Relaxed crystal structures

BeCdSi2Sb4 (I-4), relaxed in HSE06:
{"group": "I-4", "cell": {"a": 6.044, "c": 11.912}, "sites": [["Be", "2a", 0, 0, 0], ["Cd", "2c", 0, 0.5, 0.25], ["Si", "2b", 0, 0, 0.5], ["Si", "2d", 0, 0.5, 0.75], ["Sb", "8g", 0.2283, 0.2543, 0.8839]]}
